Relaxed surfaces of OsIrTeSSbSe (Pc)

Miller indices refer to the conventional cell with roughly a = 6.2 Å, b = 6.1 Å, c = 6.1 Å, beta = 88.5°. A slab's termination, or an adsorbate's site, needn't be the most stable one. Unless it was free, the lattice is the bulk crystal's, which may come from another functional.

A (010) slab (4 Ir, 4 Os, 4 S, 4 Sb, 4 Se and 4 Te atoms), relaxed in r2SCAN:
24
Lattice="6.1465 0 0 0.1535 6.1598 0 0 0 25.1527" pbc="T T F"
Se 2.295 0.774 7.151
S 0.934 3.898 7.389
Ir 0.256 6.045 8.01
Os 2.96 2.989 8.051
Te 5.413 2.286 8.603
Sb 3.944 5.344 8.624
Te 2.343 2.281 10.352
Sb 0.866 5.318 10.355
Os 6.122 3.043 11.135
Ir 3.241 6.064 11.075
Se 5.376 0.707 11.797
S 3.879 3.764 11.829
S 0.805 3.764 13.323
Se 2.303 0.707 13.356
Os 3.049 3.043 14.018
Ir 0.167 6.064 14.078
Te 5.416 2.281 14.801
Sb 3.939 5.318 14.797
Te 2.34 2.286 16.549
Sb 0.871 5.344 16.529
Os 6.033 2.989 17.102
Ir 3.329 6.045 17.143
S 4.008 3.898 17.763
Se 5.368 0.774 18.002

A (100) slab (4 Ir, 4 Os, 4 S, 4 Sb, 4 Se and 4 Te atoms), relaxed in r2SCAN with the first 12 atoms held:
24
Lattice="6.1383 0 0 0 6.1465 0 0 0 25.1032" pbc="T T F"
Sb 0.803 0.871 10.227
Sb 5.335 3.944 10.227
Ir 4.554 0.168 10.965
Ir 1.585 3.241 10.965
Se 3.842 2.472 11.753
Se 2.296 5.545 11.753
Te 0.809 2.51 13.35
Te 5.329 5.583 13.35
Os 1.633 0.153 14.095
Os 4.505 3.227 14.095
S 3.821 0.961 14.823
S 2.317 4.035 14.823
Te 0.785 2.252 7.148
Te 5.354 5.325 7.148
Os 4.503 3.026 8.053
Os 1.636 6.099 8.053
S 3.809 0.775 8.648
S 2.329 3.848 8.648
Sb 0.807 1.051 16.431
Sb 5.332 4.125 16.431
Ir 4.446 0.396 16.928
Ir 1.693 3.47 16.928
Se 3.815 2.576 17.911
Se 2.324 5.649 17.911

A (001) slab (4 Ir, 4 Os, 4 S, 4 Sb, 4 Se and 4 Te atoms), relaxed in r2SCAN with the first 12 atoms held:
24
Lattice="6.1383 0 0 0 6.1617 0 0 0 25.1078" pbc="T T F"
Te 0.809 3.647 10.262
Se 3.842 5.244 10.263
Os 4.505 2.884 10.96
Ir 1.585 6.013 11.052
S 2.317 2.136 11.75
Sb 5.335 0.571 11.773
Te 5.329 3.571 13.335
Se 2.296 5.167 13.336
Os 1.633 2.807 14.032
Ir 4.554 5.936 14.125
Sb 0.803 0.495 14.845
S 3.821 2.06 14.822
Te 5.428 3.733 7.162
Se 2.379 5.26 7.166
Os 1.64 3.024 8.04
Ir 4.538 6.033 8.083
Sb 0.818 0.636 8.629
S 3.835 2.202 8.65
Te 0.802 3.478 16.489
Se 3.893 5.05 16.5
Os 4.435 2.605 16.898
Ir 1.617 5.896 17.103
S 2.431 1.852 17.693
Sb 5.444 0.434 18.025
